Relaxed structures: Fm-3m Ag(110) on Pnma Sb2Se3(101)

6 cells of Ag(110) on 1 of Sb2Se3(101), with [001] along [010]; the film is strained by −2.2% and −3.5% in the plane and +3.3% along its normal. The learned potential PET-MAD placed the film on the substrate, for up to three pairs of terminations. DFT then relaxed up to 6 Å on each side of the interface, with the rest of the substrate held and the rest of the film rigid, and the same atoms of each slab alone.

The interface (Ag48Sb24Se36), relaxed in r2SCAN+rVV10:
108
Lattice="3.9915 0 0 0 16.7098 0 0 0 50.4" pbc="T T F"
Se 2.996 14.915 6.714
Se 0.998 11.791 7.972
Se 0.988 8.284 8.41
Sb 1.002 14.415 8.371
Sb 2.983 6.592 8.871
Se 0.995 4.117 9.835
Sb 2.994 11.035 9.799
Sb 2.987 1.997 10.449
Se 2.996 13.41 10.809
Se 0.995 0.184 11.173
Se 2.987 6.963 11.468
Se 1.001 10.396 11.983
Sb 0.987 5.099 12.214
Se 2.994 2.97 12.844
Sb 0.998 12.845 12.86
Sb 0.998 0.626 13.824
Se 2.994 15.548 13.987
Sb 2.994 9.497 14.325
Se 2.994 12.143 14.702
Se 2.994 6.311 14.897
Se 0.998 9.389 16.118
Se 0.998 3.556 16.312
Sb 0.998 6.202 16.689
Se 0.998 0.151 17.027
Sb 2.994 15.073 17.19
Sb 2.994 2.855 18.154
Se 0.998 12.729 18.17
Sb 2.994 10.597 18.785
Se 2.994 5.293 19.061
Se 0.998 8.777 19.542
Se 2.994 15.53 19.823
Se 0.998 2.304 20.304
Sb 0.998 13.71 20.58
Sb 0.998 4.742 21.211
Se 2.994 11.578 21.195
Sb 0.998 9.234 22.175
Se 2.994 7.446 22.338
Sb 2.994 1.395 22.676
Se 2.994 4.041 23.053
Se 2.994 14.918 23.248
Se 0.998 1.286 24.469
Se 0.998 12.164 24.663
Sb 0.998 14.809 25.04
Se 0.998 8.759 25.378
Sb 2.994 6.971 25.541
Se 0.999 4.662 26.529
Sb 2.994 11.462 26.505
Sb 2.994 2.582 27.215
Se 2.992 13.949 27.338
Se 0.999 0.785 28.035
Se 2.994 7.523 28.181
Se 0.997 11.01 28.617
Sb 0.999 5.758 28.94
Sb 0.991 13.463 29.454
Se 2.995 3.552 29.693
Sb 0.997 1.434 30.629
Se 2.994 16.286 30.887
Sb 3.002 9.537 30.984
Se 2.989 12.673 31.212
Se 1.005 7.59 31.524
Ag 3.013 2.784 33.225
Ag 3.013 5.545 33.235
Ag 3.011 0.007 33.438
Ag 3.012 11.064 33.422
Ag 3.011 8.316 33.52
Ag 3.012 13.942 33.456
Ag 1.017 4.161 34.693
Ag 1.016 1.423 34.792
Ag 1.016 6.902 34.87
Ag 1.016 9.733 34.924
Ag 1.016 12.526 34.874
Ag 1.015 15.33 34.882
Ag 3.011 0.024 36.313
Ag 3.012 2.793 36.269
Ag 3.012 5.537 36.281
Ag 3.012 11.137 36.346
Ag 3.011 13.937 36.336
Ag 3.011 8.323 36.379
Ag 1.016 1.406 37.793
Ag 1.016 4.17 37.755
Ag 1.016 6.933 37.823
Ag 1.016 9.741 37.836
Ag 1.016 12.538 37.823
Ag 1.016 15.333 37.831
Ag 3.012 2.783 39.305
Ag 3.012 5.568 39.305
Ag 3.012 8.353 39.305
Ag 3.012 11.138 39.305
Ag 3.012 13.923 39.305
Ag 3.012 16.708 39.305
Ag 1.014 1.393 40.783
Ag 1.014 4.178 40.783
Ag 1.014 6.963 40.783
Ag 1.014 9.748 40.783
Ag 1.014 12.533 40.783
Ag 1.014 15.318 40.783
Ag 3.008 2.782 42.309
Ag 3.008 5.567 42.309
Ag 3.008 8.351 42.309
Ag 3.008 11.136 42.309
Ag 3.008 13.921 42.309
Ag 3.008 16.706 42.309
Ag 1.01 1.389 43.714
Ag 1.01 4.174 43.714
Ag 1.01 6.959 43.714
Ag 1.01 9.744 43.714
Ag 1.01 12.529 43.714
Ag 1.01 15.314 43.714

The strained slab of Fm-3m Ag(110) alone (Ag48), relaxed in r2SCAN+rVV10:
48
Lattice="3.9915 0 0 0 16.7098 0 0 0 24" pbc="T T F"
Ag 3.008 0.009 6.845
Ag 3.007 2.795 6.842
Ag 3.008 5.582 6.844
Ag 3.007 8.366 6.845
Ag 3.007 11.15 6.844
Ag 3.007 13.937 6.843
Ag 1.014 1.403 8.249
Ag 1.013 4.188 8.245
Ag 1.013 12.544 8.248
Ag 1.014 6.974 8.252
Ag 1.013 9.758 8.25
Ag 1.014 15.328 8.253
Ag 3.011 0.013 9.781
Ag 3.012 2.798 9.777
Ag 3.011 5.581 9.778
Ag 3.011 8.367 9.781
Ag 3.011 11.152 9.778
Ag 3.011 13.937 9.78
Ag 1.016 1.405 11.256
Ag 1.017 4.189 11.255
Ag 1.016 6.973 11.256
Ag 1.016 9.759 11.256
Ag 1.017 12.544 11.255
Ag 1.016 15.329 11.257
Ag 3.013 0.011 12.749
Ag 3.013 2.796 12.749
Ag 3.013 5.581 12.749
Ag 3.013 8.366 12.749
Ag 3.013 11.151 12.749
Ag 3.013 13.936 12.749
Ag 1.015 1.406 14.227
Ag 1.015 4.191 14.227
Ag 1.015 6.976 14.227
Ag 1.015 9.761 14.227
Ag 1.015 12.546 14.227
Ag 1.015 15.331 14.227
Ag 3.009 0.009 15.753
Ag 3.009 2.794 15.753
Ag 3.009 5.579 15.753
Ag 3.009 8.364 15.753
Ag 3.009 11.149 15.753
Ag 3.009 13.934 15.753
Ag 1.01 1.402 17.158
Ag 1.01 4.187 17.158
Ag 1.01 6.972 17.158
Ag 1.01 9.757 17.158
Ag 1.01 12.542 17.158
Ag 1.01 15.327 17.158
